Relaxed point defects in CdO2 (Pa-3)

Each is one defect in a periodic cell, named by the atoms that it adds and removes. Nearby atoms may have rearranged, and its site needn't be the most stable one. Unless it was free, the lattice is the bulk crystal's, which may come from another functional.

Cd in place of one O atom (Cd33O63, charge -3, atomic moments summing to 0.9 μB), loosely relaxed in r2SCAN:
96
Lattice="10.6263 0 0 0 10.6263 0 0 0 10.6263" pbc="T T T"
Cd 5.392 5.36 0.002
Cd 7.995 8.04 0.035
Cd 5.048 -0.001 0.125
O 3.198 5.06 0.236
Cd 2.645 8.189 0.223
O 10.019 2.24 0.28
O 8.349 4.897 0.438
O 4.912 7.547 0.43
O 10.206 7.562 0.422
O 8.415 10.272 0.37
O 4.832 2.276 0.451
Cd 0.036 5.28 0.52
O 3.242 10.017 1.298
O 1.295 3.7 1.566
Cd 2.652 1.495 1.722
O 0.238 10.06 2.131
O 7.59 2.203 2.212
O 5.915 4.941 2.21
O 7.534 7.561 2.239
O 2.236 7.271 2.33
O 5.788 10.153 2.334
Cd 2.684 5.053 2.631
Cd 5.321 7.94 2.649
Cd 7.884 10.583 2.634
Cd 10.618 2.493 2.748
Cd 5.502 2.711 2.703
Cd 8.101 5.347 2.724
Cd 10.617 7.868 2.705
O 10.232 5.732 2.91
O 10.001 0.275 2.954
O 4.961 5.722 3.041
O 3.464 3.05 3.083
O 8.444 3.045 3.09
O 8.373 8.398 3.129
O 5.037 0.438 3.232
O 3.156 7.876 3.318
Cd 2.879 10.038 3.518
O 1.613 1.12 3.835
O 7.527 0.392 4.924
O 0.294 3.243 4.912
O 2.245 5.74 4.885
O 7.492 5.776 4.928
O 0.467 8.439 4.921
O 5.727 8.373 4.923
O 5.818 3.106 4.993
Cd 2.66 2.632 5.09
Cd 10.592 5.43 5.121
Cd 0.168 0.083 5.213
Cd 7.984 2.644 5.32
Cd 5.252 5.281 5.295
Cd 7.962 8.01 5.353
Cd 5.278 10.603 5.484
Cd 2.674 7.897 5.583
O 10.156 2.251 5.716
O 8.491 10.226 5.748
O 4.901 2.233 5.773
O 3.053 4.873 5.79
O 8.394 4.915 5.75
O 4.953 7.479 5.831
O 10.203 7.6 5.782
O 3.11 10.087 5.803
O 2.203 2.338 7.294
O 7.443 2.214 7.5
O 0.396 4.978 7.49
O 0.39 10.211 7.46
O 5.765 4.919 7.553
O 7.514 7.569 7.568
O 5.767 10.201 7.668
Cd 10.601 2.703 7.848
O 2.212 7.634 7.753
Cd 7.97 0.032 7.997
Cd 2.613 0.121 7.961
Cd 5.265 2.682 7.977
Cd 8.028 5.329 7.983
Cd 2.589 5.425 7.981
Cd 5.278 7.996 8.049
Cd 10.589 7.984 8.029
O 3.064 3.21 8.138
O 10.153 0.459 8.304
O 8.33 3.068 8.339
O 4.868 5.769 8.39
O 8.375 8.432 8.427
O 4.875 0.441 8.488
O 10.206 5.78 8.452
O 3.082 8.515 8.578
O 2.082 0.975 10.002
O 10.567 3.25 9.974
O 7.396 0.409 10.219
Cd 2.267 3.117 10.224
O 5.673 3.122 10.173
O 7.569 5.811 10.185
O 2.189 5.95 10.216
O 0.43 8.45 10.211
O 5.758 8.465 10.244
Cd 0.127 0.099 10.537
Cd 7.87 2.663 10.566

Cd in place of one O atom (Cd33O63, charge -5, atomic moments summing to 0.6 μB), loosely relaxed in r2SCAN:
96
Lattice="10.6263 0 0 0 10.6263 0 0 0 10.6263" pbc="T T T"
Cd 5.391 5.364 0.001
Cd 7.987 8.053 0.038
Cd 4.988 0.016 0.115
O 3.207 5.056 0.225
Cd 2.644 8.204 0.227
O 10.017 2.23 0.265
O 8.421 10.268 0.342
O 4.848 2.312 0.419
O 8.348 4.908 0.429
O 10.18 7.533 0.421
O 4.923 7.55 0.41
Cd 0.047 5.264 0.546
O 3.237 10.007 1.311
O 1.282 3.717 1.588
Cd 2.626 1.502 1.786
O 0.258 10.063 2.146
O 7.589 2.226 2.205
O 5.927 4.943 2.201
O 7.513 7.553 2.23
O 2.228 7.26 2.32
O 5.801 10.16 2.31
Cd 2.681 5.063 2.628
Cd 5.296 7.97 2.629
Cd 7.895 10.594 2.607
Cd 5.491 2.708 2.684
Cd 8.102 5.356 2.721
Cd 10.618 7.9 2.707
Cd 0.008 2.469 2.755
O 10.218 5.763 2.936
O 9.98 0.275 2.981
O 4.98 5.747 3.03
O 3.489 3.092 3.123
O 8.446 3.065 3.092
O 8.351 8.393 3.13
O 5.044 0.442 3.222
O 3.155 7.846 3.328
Cd 2.871 10.028 3.512
O 1.643 1.121 3.899
O 7.517 0.394 4.928
O 0.274 3.243 4.931
O 2.235 5.735 4.905
O 7.478 5.779 4.93
O 5.729 8.364 4.917
O 5.833 3.111 4.988
O 0.446 8.415 4.951
Cd 2.664 2.651 5.102
Cd 10.586 5.431 5.125
Cd 0.169 0.078 5.19
Cd 7.987 2.639 5.311
Cd 5.237 5.277 5.269
Cd 7.956 8.016 5.344
Cd 5.28 10.607 5.467
Cd 2.666 7.892 5.575
O 10.14 2.248 5.742
O 4.918 2.241 5.777
O 3.058 4.889 5.82
O 8.38 4.914 5.75
O 4.956 7.471 5.829
O 10.166 7.581 5.812
O 3.145 10.055 5.823
O 8.483 10.224 5.753
O 2.218 2.361 7.297
O 0.363 10.191 7.439
O 7.447 2.219 7.496
O 5.768 4.918 7.534
O 0.383 4.975 7.483
O 7.503 7.56 7.56
O 5.802 10.189 7.641
O 2.2 7.608 7.738
Cd 2.617 0.107 7.928
Cd 10.624 2.679 7.869
Cd 7.98 0.038 8.01
Cd 5.262 2.675 7.979
Cd 8.023 5.325 7.98
Cd 2.577 5.419 8.008
Cd 5.264 8.006 8.045
Cd 10.587 7.986 8.042
O 3.075 3.226 8.158
O 10.152 0.438 8.32
O 8.34 3.074 8.328
O 4.876 5.774 8.378
O 8.363 8.424 8.42
O 4.903 0.433 8.465
O 10.193 5.781 8.451
O 3.073 8.492 8.576
O 2.114 0.926 9.92
O 10.575 3.261 9.969
O 5.726 3.152 10.143
O 7.379 0.416 10.214
O 7.565 5.828 10.173
O 2.188 5.955 10.217
O 0.413 8.431 10.218
O 5.764 8.481 10.229
Cd 2.272 3.059 10.27
Cd 0.189 0.105 10.573
Cd 7.892 2.658 10.565

O in place of one Cd atom (Cd31O65, charge +2), loosely relaxed in r2SCAN:
96
Lattice="10.6263 0 0 0 10.6263 0 0 0 10.6263" pbc="T T T"
Cd 2.648 2.639 0.007
O 4.879 2.206 0.418
O 10.213 2.182 0.392
O 3.069 4.88 0.42
O 8.429 4.892 0.424
O 4.879 7.558 0.423
O 10.235 7.566 0.377
O 8.544 10.246 0.399
O 3.005 10.251 0.377
O 0.374 10.231 2.121
O 2.214 2.215 2.213
O 7.558 2.206 2.204
O 0.421 4.884 2.207
O 5.747 4.879 2.214
O 2.206 7.556 2.204
O 7.562 7.567 2.198
O 5.739 10.197 2.189
Cd 2.641 0.01 2.644
Cd 7.97 0.001 2.646
Cd 0.009 2.654 2.641
Cd 0 7.978 2.646
Cd 5.316 2.659 2.658
Cd 2.661 5.315 2.659
Cd 7.961 5.318 2.658
Cd 5.314 7.964 2.661
O 10.243 0.391 3.037
O 4.883 0.421 3.061
O 3.075 3.075 3.073
O 8.42 3.069 3.062
O 4.885 5.742 3.076
O 10.201 5.752 3.067
O 3.06 8.424 3.063
O 8.42 8.425 3.066
O 2.207 0.42 4.876
O 7.559 0.427 4.876
O 0.422 3.066 4.882
O 5.743 3.079 4.882
O 2.215 5.747 4.88
O 7.549 5.743 4.883
O 0.428 8.432 4.884
O 5.747 8.41 4.876
Cd 0.001 0 5.31
Cd 5.314 0.001 5.311
Cd 2.664 2.658 5.313
Cd 7.962 2.664 5.311
Cd 0 5.314 5.311
Cd 5.314 5.313 5.31
Cd 2.665 7.961 5.311
Cd 7.965 7.967 5.307
O 4.881 2.216 5.745
O 10.201 2.195 5.737
O 3.079 4.883 5.739
O 8.413 4.878 5.741
O 4.885 7.547 5.739
O 10.207 7.56 5.738
O 3.069 10.198 5.744
O 8.421 10.205 5.745
O 5.743 4.883 7.544
O 7.554 7.55 7.548
O 2.208 2.201 7.554
O 7.568 2.201 7.557
O 0.427 4.874 7.552
O 2.208 7.556 7.559
O 0.385 10.234 7.583
O 5.745 10.203 7.56
Cd 0.002 2.649 7.976
Cd 5.316 2.66 7.959
Cd 2.666 5.307 7.963
Cd 7.968 5.31 7.962
Cd 5.313 7.966 7.964
Cd 10.62 7.972 7.978
Cd 2.658 10.625 7.976
Cd 7.986 10.616 7.977
O 4.889 0.428 8.431
O 3.067 3.058 8.422
O 8.422 3.069 8.416
O 4.881 5.746 8.405
O 10.207 5.742 8.412
O 3.07 8.419 8.416
O 8.414 8.41 8.408
O 10.255 0.394 8.501
O 2.081 0.379 10.222
O 7.621 0.375 10.243
O 0.392 3.063 10.243
O 5.749 3.067 10.197
O 2.199 5.736 10.197
O 7.559 5.747 10.2
O 0.412 8.449 10.23
O 5.748 8.42 10.202
Cd 5.313 -0.001 10.623
Cd 7.972 2.657 10.623
Cd 0 5.313 10.622
Cd 5.315 5.313 10.624
Cd 2.657 7.969 10.622
Cd 7.978 7.987 10.613
O 0 10.621 10.622

O in place of one Cd atom (Cd31O65, charge -2), loosely relaxed in r2SCAN:
96
Lattice="10.6263 0 0 0 10.6263 0 0 0 10.6263" pbc="T T T"
Cd 2.632 2.598 0.001
Cd 2.668 7.961 0.004
O 4.924 2.239 0.42
O 8.398 4.881 0.384
O 4.903 7.514 0.407
O 10.188 7.455 0.412
O 10.232 2.486 0.538
O 3.142 4.813 0.451
O 3.088 10.153 0.463
O 8.055 10.193 0.48
O 7.575 2.252 2.207
O 0.455 4.928 2.239
O 5.791 4.89 2.218
O 2.267 7.534 2.244
O 7.556 7.545 2.18
O 5.766 10.227 2.222
O 2.289 2.262 2.26
O 0.421 10.223 2.354
Cd 2.593 0.001 2.625
Cd 5.352 2.655 2.639
Cd 8.037 5.321 2.612
Cd 0.019 8.034 2.572
Cd 5.341 7.99 2.624
Cd 8.026 0.049 2.702
Cd 0.055 2.654 2.685
Cd 2.679 5.319 2.652
O 4.858 0.438 3.063
O 3.153 3.118 3.125
O 8.424 3.108 3.09
O 4.922 5.758 3.07
O 10.235 5.798 3.115
O 3.132 8.406 3.094
O 8.397 8.42 3.052
O 10.198 0.465 3.22
O 7.552 5.751 4.839
O 0.435 8.355 4.833
O 2.316 0.462 4.856
O 7.5 0.458 4.882
O 0.46 3.127 4.901
O 5.786 3.092 4.871
O 2.264 5.749 4.889
O 5.777 8.394 4.859
Cd 5.297 0 5.282
Cd 2.68 2.665 5.336
Cd 8.016 2.673 5.307
Cd 5.34 5.312 5.303
Cd 2.65 7.992 5.307
Cd 8.016 7.954 5.278
Cd 0.035 5.345 5.37
Cd 0.077 10.606 5.35
O 4.924 2.242 5.746
O 8.415 4.898 5.709
O 4.896 7.539 5.712
O 3.132 10.197 5.731
O 8.38 10.19 5.693
O 10.217 2.264 5.757
O 3.128 4.896 5.759
O 10.222 7.566 5.789
O 7.553 2.204 7.509
O 5.797 4.869 7.527
O 2.233 7.528 7.522
O 7.536 7.517 7.494
O 5.722 10.172 7.516
O 0.417 10.443 7.463
O 2.299 2.251 7.553
O 0.412 4.795 7.555
Cd 7.92 10.582 7.869
Cd 0.062 2.274 8.03
Cd 5.329 2.639 7.981
Cd 2.595 5.311 7.986
Cd 8.063 5.295 7.955
Cd 5.321 7.933 7.951
Cd 0.046 8.278 7.98
Cd 2.549 10.581 7.977
O 8.479 3.051 8.323
O 10.243 5.8 8.342
O 4.838 0.406 8.358
O 3.141 3.128 8.417
O 4.891 5.708 8.372
O 3.123 8.365 8.385
O 8.38 8.396 8.357
O 9.477 0.644 9.322
O 0.463 3.121 10.13
O 0.525 8.138 10.149
O 9.781 10.293 10.117
O 2.349 0.442 10.173
O 5.83 3.062 10.189
O 2.294 5.708 10.235
O 7.533 5.749 10.155
O 5.759 8.381 10.168
O 7.345 0.435 10.282
Cd 8.097 2.616 10.575
Cd 0.03 5.289 10.562
Cd 5.332 5.277 10.604
Cd 8.025 7.957 10.568
Cd 5.181 10.603 10.607

O in place of one Cd atom (Cd31O65, charge -4), loosely relaxed in r2SCAN:
96
Lattice="10.6263 0 0 0 10.6263 0 0 0 10.6263" pbc="T T T"
Cd 5.295 5.415 0.049
Cd 8.057 8.025 -0.001
Cd 2.622 8.059 0.007
O 10.196 2.377 0.441
O 8.376 4.821 0.393
O 3.295 10.194 0.445
O 4.829 2.332 0.548
O 3.058 4.857 0.456
O 10.235 7.402 0.453
O 4.833 7.557 0.47
O 7.658 10.232 0.711
O 0.464 4.911 2.247
O 2.249 7.543 2.244
O 7.549 7.535 2.239
O 2.283 2.271 2.269
O 7.594 2.267 2.265
O 5.752 4.934 2.299
O 0.467 10.217 2.327
O 5.686 10.257 2.362
Cd 2.642 0.014 2.589
Cd 0.052 2.634 2.592
Cd 8.007 5.335 2.596
Cd 0.008 8.046 2.576
Cd 5.358 2.665 2.681
Cd 2.685 5.326 2.66
Cd 5.333 8.03 2.66
Cd 8.052 0.011 2.752
O 3.129 3.13 3.146
O 8.472 3.163 3.081
O 10.224 5.791 3.087
O 3.098 8.408 3.115
O 8.416 8.353 3.136
O 4.8 0.479 3.211
O 10.235 0.47 3.169
O 4.895 5.801 3.163
O 0.539 3.123 4.812
O 7.554 5.763 4.833
O 2.239 0.436 4.865
O 7.556 0.424 4.923
O 5.783 3.084 4.896
O 2.262 5.744 4.894
O 0.419 8.369 4.852
O 5.734 8.382 4.89
Cd 8.067 2.683 5.221
Cd -0.001 0.005 5.31
Cd 0.033 5.315 5.305
Cd 2.639 7.983 5.331
Cd 7.978 7.988 5.333
Cd 5.311 0.013 5.369
Cd 2.734 2.625 5.354
Cd 5.365 5.286 5.374
O 10.309 2.272 5.693
O 8.436 4.937 5.708
O 4.865 7.506 5.731
O 3.07 10.186 5.742
O 4.956 2.257 5.83
O 3.118 4.88 5.759
O 10.207 7.525 5.758
O 8.398 10.196 5.818
O 7.744 2.37 7.333
O 7.479 7.407 7.445
O 0.487 10.088 7.394
O 0.474 4.845 7.514
O 2.19 7.441 7.519
O 5.727 10.078 7.478
O 2.286 2.223 7.553
O 5.741 4.788 7.58
Cd 0.059 2.585 7.988
Cd 2.683 5.247 8.02
Cd 7.97 5.279 7.989
Cd 5.298 7.945 7.977
Cd 10.58 7.978 8.029
Cd 2.547 10.568 8.044
Cd 8.063 0.008 8.196
O 4.706 0.23 8.241
O 10.292 0.404 8.206
Cd 5.519 2.46 8.16
O 8.542 3.164 8.306
O 8.316 8.292 8.318
O 3.206 3.048 8.397
O 4.897 5.719 8.391
O 10.227 5.713 8.359
O 3.058 8.305 8.375
O 6.801 1.209 9.42
O 2.362 0.395 10.245
O 0.489 3.14 10.176
O 2.247 5.771 10.22
O 7.555 5.785 10.217
O 0.463 8.228 10.185
O 5.739 8.325 10.188
O 5.637 3.299 10.384
O 8.827 10.101 10.395
Cd 5.481 0.032 10.605
Cd 8.002 2.471 10.591
Cd 2.656 2.59 10.615
Cd 10.625 5.266 10.61

O in place of one Cd atom (Cd31O65, charge +1, atomic moments summing to 1 μB), loosely relaxed in r2SCAN:
96
Lattice="10.6263 0 0 0 10.6263 0 0 0 10.6263" pbc="T T T"
Cd 2.651 2.669 0.015
Cd 5.314 5.314 -0.001
O 4.891 2.23 0.423
O 10.215 2.304 0.407
O 3.086 4.884 0.429
O 8.403 4.887 0.419
O 4.86 7.546 0.418
O 10.196 7.48 0.413
O 3.161 10.206 0.44
O 8.198 10.184 0.408
O 2.235 2.232 2.229
O 7.546 2.222 2.216
O 0.421 4.886 2.23
O 5.749 4.888 2.216
O 2.221 7.545 2.22
O 7.542 7.551 2.207
O 5.74 10.215 2.225
O 0.43 10.211 2.315
Cd 7.988 0.007 2.648
Cd 0.006 2.641 2.621
Cd 5.315 7.977 2.645
Cd 10.618 8 2.628
Cd 2.635 0.011 2.657
Cd 5.318 2.66 2.657
Cd 2.658 5.319 2.668
Cd 7.972 5.318 2.658
O 4.866 0.428 3.086
O 10.213 0.423 3.137
O 3.095 3.093 3.089
O 8.408 3.082 3.079
O 4.887 5.747 3.081
O 10.207 5.764 3.079
O 3.083 8.41 3.078
O 8.4 8.411 3.072
O 2.226 0.429 4.893
O 7.544 0.428 4.87
O 0.423 3.085 4.856
O 5.749 3.083 4.884
O 2.22 5.745 4.884
O 7.541 5.742 4.877
O 0.412 8.396 4.885
O 5.745 8.404 4.876
Cd 0.001 -0.001 5.309
Cd 5.314 0.001 5.312
Cd 2.656 2.666 5.316
Cd 7.976 2.663 5.315
Cd 0.002 5.314 5.311
Cd 5.313 5.312 5.31
Cd 2.649 7.963 5.308
Cd 7.973 7.961 5.303
O 4.884 2.221 5.745
O 10.215 2.23 5.735
O 3.086 4.884 5.745
O 8.408 4.882 5.737
O 4.879 7.543 5.737
O 8.402 10.197 5.727
O 10.204 7.541 5.764
O 3.084 10.198 5.751
O 2.227 2.214 7.548
O 7.545 2.216 7.543
O 0.422 4.861 7.541
O 5.741 4.879 7.54
O 2.219 7.544 7.542
O 7.533 7.533 7.532
O 0.414 10.203 7.483
O 5.762 10.196 7.534
Cd 0.007 2.628 7.993
Cd 5.314 2.646 7.974
Cd 2.653 5.309 7.963
Cd 7.972 5.305 7.955
Cd 5.309 7.969 7.966
Cd 10.624 7.984 7.998
Cd 2.641 10.617 7.976
Cd 7.99 10.616 7.964
O 10.197 0.414 8.305
O 4.888 0.409 8.395
O 3.086 3.075 8.413
O 8.406 3.08 8.401
O 4.879 5.739 8.405
O 10.207 5.739 8.39
O 3.082 8.404 8.405
O 8.393 8.394 8.391
O 2.43 0.444 10.214
O 7.467 0.422 10.182
O 0.432 3.145 10.208
O 5.768 3.081 10.202
O 2.225 5.74 10.201
O 7.541 5.742 10.191
O 0.413 8.321 10.214
O 5.738 8.397 10.197
Cd 5.314 0 10.622
Cd 8.001 2.65 10.624
Cd 0.001 5.312 10.622
Cd 2.628 7.978 10.622
Cd 7.976 7.959 10.607
O 0.002 10.615 10.615

O in place of one Cd atom (Cd31O65, charge -1, atomic moments summing to 2.7 μB), loosely relaxed in r2SCAN:
96
Lattice="10.6263 0 0 0 10.6263 0 0 0 10.6263" pbc="T T T"
Cd 2.647 2.611 0.014
O 4.916 2.236 0.429
O 3.113 4.837 0.441
O 8.385 4.871 0.389
O 4.857 7.511 0.418
O 10.176 7.459 0.429
O 3.125 10.168 0.444
O 10.197 2.519 0.533
O 8.166 10.162 0.454
O 7.566 2.236 2.224
O 0.448 4.905 2.243
O 5.767 4.877 2.223
O 2.241 7.532 2.227
O 7.534 7.522 2.221
O 5.746 10.213 2.224
O 2.262 2.245 2.255
O 0.405 10.226 2.324
Cd 8.007 0.011 2.639
Cd 8.003 5.303 2.623
Cd -0.001 8.018 2.586
Cd 5.315 7.983 2.631
Cd 2.613 10.62 2.613
Cd 0.041 2.643 2.688
Cd 5.335 2.644 2.651
Cd 2.674 5.316 2.659
O 4.856 0.429 3.072
O 3.127 3.104 3.114
O 8.421 3.092 3.098
O 4.906 5.747 3.079
O 10.217 5.779 3.084
O 3.096 8.396 3.091
O 8.392 8.4 3.07
O 10.211 0.428 3.213
O 2.284 0.437 4.846
O 0.417 8.333 4.813
O 7.522 0.434 4.859
O 0.446 3.101 4.907
O 5.769 3.087 4.878
O 2.25 5.741 4.886
O 7.554 5.733 4.863
O 5.761 8.385 4.862
Cd 2.687 2.646 5.324
Cd 7.984 2.647 5.312
Cd 0.023 5.324 5.307
Cd 5.323 5.311 5.31
Cd 2.643 7.986 5.32
Cd 7.987 7.966 5.288
Cd 5.318 10.619 5.289
Cd 0.044 10.586 5.359
O 3.107 4.871 5.747
O 8.413 4.875 5.734
O 4.888 7.535 5.724
O 10.203 7.521 5.719
O 3.131 10.205 5.713
O 8.374 10.206 5.734
O 4.917 2.228 5.752
O 10.209 2.243 5.766
O 0.435 10.168 7.393
O 7.59 2.172 7.539
O 5.779 4.84 7.527
O 0.43 4.893 7.534
O 2.27 7.478 7.521
O 7.527 7.54 7.509
O 5.731 10.186 7.517
O 2.24 2.235 7.55
Cd 0.052 2.646 7.971
Cd 5.329 2.608 7.98
Cd 2.669 5.298 7.98
Cd 7.998 5.322 7.965
Cd 5.304 7.954 7.957
Cd 0.05 8.104 7.96
Cd 2.497 10.563 7.971
Cd 7.962 10.565 7.952
O 4.813 0.391 8.351
O 3.109 3.094 8.408
O 8.441 3.082 8.358
O 4.915 5.71 8.382
O 10.219 5.804 8.362
O 3.107 8.353 8.39
O 8.392 8.385 8.382
O 9.813 0.777 9.219
O 10.35 0.121 10.137
O 2.376 0.444 10.176
O 7.413 0.4 10.183
O 5.797 3.07 10.186
O 0.457 3.165 10.183
O 2.263 5.72 10.215
O 7.531 5.761 10.173
O 0.437 8.242 10.188
O 5.724 8.365 10.18
Cd 8.033 2.597 10.597
Cd 0.004 5.315 10.608
Cd 5.325 5.293 10.615
Cd 2.623 7.98 10.615
Cd 7.979 7.975 10.616
Cd 5.255 10.605 10.599

O in place of one Cd atom (Cd31O65, charge -3, atomic moments summing to 0.9 μB), loosely relaxed in r2SCAN:
96
Lattice="10.6263 0 0 0 10.6263 0 0 0 10.6263" pbc="T T T"
Cd 5.243 5.387 0.046
Cd 2.576 8.055 0.012
O 10.269 2.402 0.401
O 8.386 4.805 0.417
O 10.184 7.425 0.442
O 3.246 10.189 0.444
O 4.838 2.306 0.515
O 3.039 4.871 0.464
O 4.816 7.554 0.468
O 8.267 9.877 0.711
O 7.567 2.219 2.232
O 0.44 4.92 2.25
O 2.217 7.549 2.249
O 2.286 2.263 2.261
O 5.739 4.92 2.283
O 7.507 7.515 2.257
O 0.435 10.219 2.312
O 5.75 10.22 2.273
Cd 2.618 0.012 2.593
Cd 0.053 2.636 2.578
Cd 7.982 5.309 2.636
Cd 10.584 8.054 2.59
Cd 5.339 2.663 2.67
Cd 2.662 5.328 2.671
Cd 5.304 7.993 2.675
Cd 7.992 0.01 2.769
O 4.848 0.431 3.123
O 10.196 0.473 3.148
O 3.13 3.125 3.138
O 8.449 3.101 3.058
O 10.192 5.796 3.088
O 3.079 8.414 3.109
O 8.363 8.355 3.147
O 4.881 5.767 3.166
O 0.52 3.127 4.8
O 2.247 0.445 4.852
O 7.523 0.431 4.937
O 5.786 3.067 4.885
O 2.256 5.754 4.9
O 7.538 5.755 4.861
O 0.404 8.372 4.856
O 5.732 8.379 4.899
Cd 8.059 2.678 5.234
Cd 0.007 0.013 5.289
Cd 5.277 0.013 5.334
Cd 2.732 2.636 5.35
Cd 0.029 5.326 5.302
Cd 2.63 7.985 5.33
Cd 5.341 5.265 5.383
Cd 7.966 7.964 5.357
O 10.297 2.277 5.69
O 8.432 4.915 5.712
O 4.864 7.505 5.745
O 3.064 10.191 5.739
O 4.962 2.244 5.827
O 3.101 4.882 5.767
O 10.195 7.536 5.775
O 8.391 10.186 5.786
O 7.681 2.354 7.37
O 0.475 10.115 7.393
O 0.464 4.879 7.519
O 2.212 7.459 7.533
O 7.512 7.48 7.547
O 5.727 10.1 7.467
O 2.298 2.238 7.554
O 5.753 4.791 7.59
Cd 0.072 2.62 7.972
Cd 2.69 5.248 8.02
Cd 7.975 5.279 7.951
Cd 5.284 7.959 7.988
Cd 10.62 7.987 8.027
Cd 2.553 10.596 8.027
Cd 8.02 0.032 8.06
O 10.233 0.45 8.125
O 4.731 0.267 8.247
Cd 5.542 2.423 8.208
O 8.522 3.135 8.32
O 3.231 3.051 8.396
O 4.911 5.729 8.397
O 10.21 5.738 8.367
O 3.058 8.34 8.394
O 8.368 8.366 8.391
O 6.921 1.039 9.577
O 0.53 3.202 10.136
O 2.344 0.409 10.229
O 7.51 5.665 10.191
O 2.249 5.788 10.213
O 0.395 8.311 10.212
O 5.734 8.35 10.221
O 5.675 3.257 10.355
O 9.012 10.612 10.508
Cd 5.406 0.008 10.608
Cd 8.057 2.525 10.581
Cd 2.655 2.602 10.613
Cd 0.012 5.295 10.62
Cd 7.978 7.822 10.589
